Relaxed structures: P42/mnm MgF2(110) on R-3m Bi2Te2Se(0001)

5 cells of MgF2(110) on 6 of Bi2Te2Se(0001), with [1-1-2] along [1-210]; the film is strained by +3.1% and −4.8% in the plane and −0.4% along its normal. The learned potential PET-MAD placed the film on the substrate, for up to three pairs of terminations. DFT then relaxed up to 6 Å on each side of the interface, with the rest of the substrate held and the rest of the film rigid, and the same atoms of each slab alone.

The interface (36 Bi, 120 F, 60 Mg, 18 Se and 36 Te atoms), relaxed in r2SCAN+rVV10:
270
Lattice="-8.6126 0 0 2.1532 -11.1881 0 0 0 64" pbc="T T F"
Te -6.451 -11.184 7.4
Te -2.145 -11.184 7.4
Te -4.298 -7.454 7.4
Te 0.008 -7.454 7.4
Te -6.451 -3.725 7.4
Te -2.145 -3.725 7.4
Bi -4.3 -9.94 9.155
Bi 0.006 -9.94 9.155
Bi -6.453 -6.211 9.155
Bi -2.147 -6.211 9.155
Bi -4.3 -2.481 9.155
Bi 0.006 -2.481 9.155
Se -6.455 -8.699 11.006
Se -2.148 -8.699 11.006
Se -4.302 -4.969 11.006
Se 0.005 -4.969 11.006
Se -6.455 -1.24 11.006
Se -2.148 -1.24 11.006
Bi -4.306 -7.459 12.843
Bi 0 -7.459 12.843
Bi -6.46 -3.729 12.843
Bi -2.153 -3.729 12.843
Bi -4.306 0 12.843
Bi 0 0 12.843
Te -4.306 -9.945 14.601
Te 0 -9.945 14.601
Te -6.46 -6.216 14.601
Te -2.153 -6.216 14.601
Te -4.306 -2.486 14.601
Te 0 -2.486 14.601
Te -6.46 -8.702 17.706
Te -2.153 -8.702 17.706
Te -4.306 -4.973 17.706
Te 0 -4.973 17.706
Te -6.459 -1.243 17.706
Te -2.153 -1.243 17.706
Bi -4.306 -7.459 19.465
Bi 0 -7.459 19.465
Bi -6.46 -3.729 19.465
Bi -2.153 -3.729 19.465
Bi -4.306 0 19.465
Bi 0 0 19.465
Se -4.306 -9.945 21.311
Se 0 -9.945 21.311
Se -6.46 -6.216 21.311
Se -2.153 -6.216 21.311
Se -4.306 -2.486 21.311
Se 0 -2.486 21.311
Bi -6.46 -8.702 23.157
Bi -2.153 -8.702 23.157
Bi -4.306 -4.973 23.157
Bi 0 -4.973 23.157
Bi -6.459 -1.243 23.157
Bi -2.153 -1.243 23.157
Te -4.306 -7.459 24.916
Te 0 -7.459 24.916
Te -6.46 -3.729 24.916
Te -2.153 -3.729 24.916
Te -4.306 0 24.916
Te 0 0 24.916
Te -4.306 -9.945 28.021
Te 0 -9.945 28.021
Te -6.46 -6.216 28.021
Te -2.153 -6.216 28.021
Te -4.306 -2.486 28.021
Te 0 -2.486 28.021
Bi -6.46 -8.702 29.779
Bi -2.153 -8.702 29.779
Bi -4.306 -4.973 29.779
Bi 0 -4.973 29.779
Bi -6.459 -1.243 29.779
Bi -2.153 -1.243 29.779
Se 2.131 -11.153 31.625
Se -0.046 -7.473 31.633
Se -4.278 -7.424 31.614
Se -2.166 -3.764 31.624
Se -6.452 -3.688 31.62
Se -4.266 -0.027 31.62
Bi -4.298 -9.931 33.431
Bi -6.446 -6.208 33.43
Bi 0.003 -2.487 33.444
Bi 0.014 -9.947 33.498
Bi -2.156 -6.213 33.517
Bi -4.325 -2.478 33.493
Te -6.399 -8.679 35.155
Te -4.368 -5 35.233
Te 0.041 -4.932 35.22
Te -6.493 -1.22 35.154
Te -2.173 -8.715 35.276
Te -2.138 -1.243 35.269
F -5.229 -10.824 37.802
F -0.988 -6.447 37.828
F -2.988 -4.055 37.818
F -5.197 -1.905 37.819
F 1.086 -8.718 37.88
F -2.745 -10.493 38.835
F -4.944 -8.249 38.821
F -7.088 -6.027 38.846
Mg -1.939 -5.2 38.942
F -0.596 -3.807 38.914
Mg -6.235 -0.71 38.919
Mg -6.251 -9.678 38.954
Mg 0.186 -7.433 38.98
Mg -4.077 -2.953 38.955
F -7.568 -2.11 39.042
F -2.776 -1.528 38.95
F 1.07 -11.089 39.146
Mg -3.036 -8.546 39.149
F -3.284 -6.578 39.105
F -5.398 -4.365 39.059
Mg -0.843 -10.761 39.183
F -1.127 -8.814 39.241
Mg -5.194 -6.32 39.173
Mg -7.309 -4.067 39.164
Mg -0.877 -1.859 39.174
F -5.093 -10.722 40.335
F -2.977 -4.036 40.347
F -5.147 -1.798 40.342
F 1.379 -8.466 40.357
F -0.807 -6.238 40.351
F -0.914 -10.829 41.096
F -3.098 -8.588 41.076
F -5.226 -6.345 41.085
F -7.35 -4.102 41.079
F -0.897 -1.883 41.089
Mg -5.176 -10.782 42.305
F 1.492 -10.533 42.29
Mg 1.281 -8.544 42.316
F -0.666 -8.293 42.294
Mg -0.874 -6.307 42.313
F -2.818 -6.059 42.304
Mg -3.024 -4.072 42.311
F -4.968 -3.821 42.31
Mg -5.179 -1.833 42.307
F -7.123 -1.579 42.307
F -3.246 -11.05 42.376
Mg -1.96 -9.67 42.37
F -5.402 -8.812 42.391
Mg -4.113 -7.436 42.379
F 1.057 -6.57 42.381
Mg -6.262 -5.197 42.384
F -1.091 -4.336 42.376
Mg 0.201 -2.961 42.38
F -3.246 -2.101 42.365
Mg -1.954 -0.725 42.377
F -0.87 -10.783 43.624
F -3.024 -8.546 43.624
F -5.177 -6.308 43.624
F -7.33 -4.07 43.624
F -0.87 -1.833 43.624
F -5.18 -10.785 44.312
F 1.279 -8.547 44.312
F -0.874 -6.31 44.312
F -3.027 -4.072 44.312
F -5.18 -1.835 44.312
F 1.061 -11.041 45.587
Mg -0.873 -10.784 45.583
F -2.807 -10.526 45.58
Mg -6.255 -9.665 45.583
F -1.092 -8.804 45.587
Mg -3.026 -8.546 45.583
F -4.96 -8.289 45.58
Mg 0.204 -7.428 45.583
F -3.245 -6.566 45.587
Mg -5.179 -6.309 45.583
F -7.113 -6.051 45.58
Mg -1.949 -5.19 45.583
F -5.398 -4.329 45.587
Mg -7.332 -4.071 45.583
F -0.654 -3.813 45.58
Mg -4.102 -2.953 45.583
F -7.551 -2.091 45.587
Mg -0.873 -1.833 45.583
F -2.807 -1.576 45.58
Mg -6.255 -0.715 45.583
F -5.177 -10.783 46.854
F 1.283 -8.546 46.854
F -0.87 -6.308 46.854
F -3.024 -4.07 46.854
F -5.177 -1.833 46.854
F -0.874 -10.785 47.542
F -3.027 -8.547 47.542
F -5.18 -6.31 47.542
F -7.333 -4.072 47.542
F -0.874 -1.835 47.542
F -3.245 -11.041 48.817
Mg -5.179 -10.784 48.813
F 1.5 -10.526 48.809
Mg -1.949 -9.665 48.813
F -5.398 -8.804 48.817
Mg 1.28 -8.546 48.813
F -0.654 -8.289 48.809
Mg -4.102 -7.428 48.813
F 1.061 -6.566 48.817
Mg -0.873 -6.309 48.813
F -2.807 -6.051 48.809
Mg -6.255 -5.19 48.813
F -1.092 -4.329 48.817
Mg -3.026 -4.071 48.813
F -4.96 -3.813 48.809
Mg 0.204 -2.953 48.813
F -3.245 -2.091 48.817
Mg -5.179 -1.833 48.813
F -7.113 -1.576 48.809
Mg -1.949 -0.715 48.813
F -0.87 -10.783 50.084
F -3.024 -8.546 50.084
F -5.177 -6.308 50.084
F -7.33 -4.07 50.084
F -0.87 -1.833 50.084
F -5.18 -10.785 50.773
F 1.279 -8.547 50.773
F -0.874 -6.31 50.773
F -3.027 -4.072 50.773
F -5.18 -1.835 50.773
Mg -6.255 -9.665 52.004
Mg 0.204 -7.428 52.004
Mg -1.949 -5.19 52.004
Mg -4.102 -2.953 52.004
Mg -6.255 -0.715 52.004
F 1.066 -11.041 52.063
Mg -0.874 -10.784 52.1
F -2.812 -10.527 52.055
F -1.087 -8.804 52.063
Mg -3.027 -8.547 52.1
F -4.965 -8.289 52.055
F -3.241 -6.566 52.063
Mg -5.18 -6.309 52.1
F -7.118 -6.051 52.055
F -5.394 -4.329 52.063
Mg -7.333 -4.072 52.1
F -0.659 -3.814 52.055
F -7.547 -2.091 52.063
Mg -0.874 -1.834 52.1
F -2.812 -1.576 52.055
F -5.174 -10.781 53.295
F 1.286 -8.544 53.295
F -0.868 -6.306 53.295
F -3.021 -4.068 53.295
F -5.174 -1.831 53.295
F -0.879 -10.789 54.069
F -3.032 -8.551 54.069
F -5.185 -6.314 54.069
F -7.338 -4.076 54.069
F -0.879 -1.838 54.069
Mg -5.178 -10.786 55.191
Mg 1.281 -8.548 55.191
Mg -0.872 -6.31 55.191
Mg -3.025 -4.073 55.191
Mg -5.178 -1.835 55.191
F -3.273 -11.073 55.428
F 1.529 -10.499 55.401
F -5.426 -8.835 55.428
F -0.624 -8.261 55.401
F 1.034 -6.598 55.428
F -2.778 -6.024 55.401
F -1.12 -4.36 55.428
F -4.931 -3.786 55.401
F -3.273 -2.123 55.428
F -7.084 -1.548 55.401
Mg -1.949 -9.666 55.491
Mg -4.102 -7.428 55.491
Mg -6.256 -5.191 55.491
Mg 0.204 -2.953 55.491
Mg -1.949 -0.715 55.491
F -0.871 -10.783 56.616
F -3.024 -8.545 56.616
F -5.177 -6.308 56.616
F -7.33 -4.07 56.616
F -0.871 -1.833 56.616

The strained slab of P42/mnm MgF2(110) alone (120 F and 60 Mg atoms), relaxed in r2SCAN+rVV10:
180
Lattice="-8.6126 0 0 2.1532 -11.1881 0 0 0 32" pbc="T T F"
F -5.048 -10.634 6.589
F 1.414 -8.394 6.59
F -0.739 -6.157 6.59
F -2.893 -3.92 6.589
F -5.047 -1.684 6.588
F 1.019 -11.073 7.579
F -1.133 -8.835 7.579
F -3.287 -6.598 7.577
F -5.441 -4.361 7.577
F -7.594 -2.123 7.577
Mg -6.257 -9.647 7.691
Mg 0.203 -7.409 7.693
Mg -1.95 -5.172 7.692
Mg -4.104 -2.934 7.69
Mg -6.257 -0.697 7.689
Mg -0.868 -10.773 7.989
F -2.784 -10.495 7.999
Mg -3.02 -8.535 7.989
F -4.936 -8.258 8.002
Mg -5.174 -6.298 7.989
F -7.09 -6.019 8.005
Mg -7.327 -4.06 7.989
F -0.63 -3.782 8.004
Mg -0.868 -1.823 7.989
F -2.784 -1.545 8.001
F -5.282 -10.877 9.112
F 1.177 -8.64 9.113
F -0.977 -6.402 9.113
F -3.131 -4.165 9.113
F -5.283 -1.927 9.112
F -0.798 -10.714 9.893
F -2.951 -8.476 9.893
F -5.103 -6.238 9.893
F -7.256 -4 9.894
F -0.798 -1.763 9.893
F -3.225 -11.03 11.067
Mg -5.174 -10.785 11.083
F -5.378 -8.792 11.067
Mg 1.285 -8.548 11.084
F 1.081 -6.555 11.067
Mg -0.868 -6.31 11.084
F -1.072 -4.317 11.066
Mg -3.021 -4.073 11.083
F -3.225 -2.08 11.067
Mg -5.174 -1.835 11.083
F 1.513 -10.512 11.189
Mg -1.931 -9.651 11.178
F -0.64 -8.275 11.19
Mg -4.084 -7.413 11.178
F -2.793 -6.037 11.19
Mg -6.237 -5.175 11.178
F -4.946 -3.799 11.19
Mg 0.223 -2.938 11.178
F -7.099 -1.562 11.19
Mg -1.931 -0.7 11.178
F -0.868 -10.783 12.415
F -3.021 -8.545 12.415
F -5.174 -6.307 12.415
F -7.327 -4.07 12.415
F -0.868 -1.832 12.415
F -5.178 -10.784 13.104
F 1.282 -8.547 13.104
F -0.871 -6.309 13.104
F -3.024 -4.072 13.104
F -5.178 -1.834 13.104
F 1.064 -11.041 14.378
Mg -0.87 -10.783 14.374
F -2.804 -10.526 14.371
Mg -6.252 -9.665 14.374
F -1.089 -8.803 14.378
Mg -3.023 -8.545 14.374
F -4.957 -8.288 14.371
Mg 0.207 -7.427 14.374
F -3.242 -6.566 14.378
Mg -5.176 -6.308 14.374
F -7.11 -6.05 14.371
Mg -1.946 -5.189 14.374
F -5.396 -4.328 14.378
Mg -7.329 -4.07 14.374
F -0.651 -3.813 14.371
Mg -4.099 -2.952 14.374
F -7.549 -2.09 14.378
Mg -0.87 -1.832 14.374
F -2.804 -1.575 14.371
Mg -6.252 -0.714 14.374
F -5.174 -10.783 15.645
F 1.286 -8.545 15.645
F -0.868 -6.307 15.645
F -3.021 -4.07 15.645
F -5.174 -1.832 15.645
F -0.871 -10.784 16.334
F -3.024 -8.547 16.334
F -5.178 -6.309 16.334
F -7.331 -4.072 16.334
F -0.871 -1.834 16.334
F -3.242 -11.041 17.608
Mg -5.176 -10.783 17.604
F 1.502 -10.526 17.601
Mg -1.946 -9.665 17.604
F -5.396 -8.803 17.608
Mg 1.283 -8.545 17.604
F -0.651 -8.288 17.601
Mg -4.099 -7.427 17.604
F 1.064 -6.566 17.608
Mg -0.87 -6.308 17.604
F -2.804 -6.05 17.601
Mg -6.252 -5.189 17.604
F -1.089 -4.328 17.608
Mg -3.023 -4.07 17.604
F -4.957 -3.813 17.601
Mg 0.207 -2.952 17.604
F -3.242 -2.09 17.608
Mg -5.176 -1.832 17.604
F -7.11 -1.575 17.601
Mg -1.946 -0.714 17.604
F -0.868 -10.783 18.875
F -3.021 -8.545 18.875
F -5.174 -6.307 18.875
F -7.327 -4.07 18.875
F -0.868 -1.832 18.875
F -5.178 -10.784 19.564
F 1.282 -8.547 19.564
F -0.871 -6.309 19.564
F -3.024 -4.072 19.564
F -5.178 -1.834 19.564
F -2.809 -10.526 20.846
Mg -6.252 -9.665 20.795
F -4.962 -8.288 20.846
Mg 0.207 -7.427 20.795
F -7.115 -6.051 20.846
Mg -1.946 -5.189 20.795
F -0.656 -3.813 20.846
Mg -4.099 -2.952 20.795
F -2.809 -1.575 20.846
Mg -6.252 -0.714 20.795
F 1.069 -11.041 20.854
Mg -0.871 -10.784 20.892
F -1.085 -8.803 20.854
Mg -3.024 -8.546 20.892
F -3.238 -6.565 20.854
Mg -5.177 -6.308 20.892
F -5.391 -4.328 20.854
Mg -7.33 -4.071 20.892
F -7.544 -2.09 20.854
Mg -0.871 -1.833 20.892
F -5.171 -10.78 22.086
F 1.288 -8.543 22.086
F -0.865 -6.305 22.086
F -3.018 -4.067 22.086
F -5.171 -1.83 22.086
F -0.876 -10.788 22.86
F -3.029 -8.55 22.86
F -5.183 -6.313 22.86
F -7.336 -4.075 22.86
F -0.876 -1.838 22.86
Mg -5.176 -10.785 23.983
Mg 1.284 -8.547 23.983
Mg -0.869 -6.31 23.983
Mg -3.022 -4.072 23.983
Mg -5.176 -1.834 23.983
F -3.27 -11.072 24.219
F 1.532 -10.498 24.192
F -5.423 -8.835 24.219
F -0.622 -8.26 24.192
F 1.036 -6.597 24.219
F -2.775 -6.023 24.192
F -1.117 -4.359 24.219
F -4.928 -3.785 24.192
F -3.27 -2.122 24.219
F -7.081 -1.547 24.192
Mg -1.947 -9.665 24.282
Mg -4.1 -7.427 24.282
Mg -6.253 -5.19 24.282
Mg 0.207 -2.952 24.282
Mg -1.947 -0.715 24.282
F -0.868 -10.782 25.407
F -3.021 -8.545 25.407
F -5.174 -6.307 25.407
F -7.328 -4.069 25.407
F -0.868 -1.832 25.407
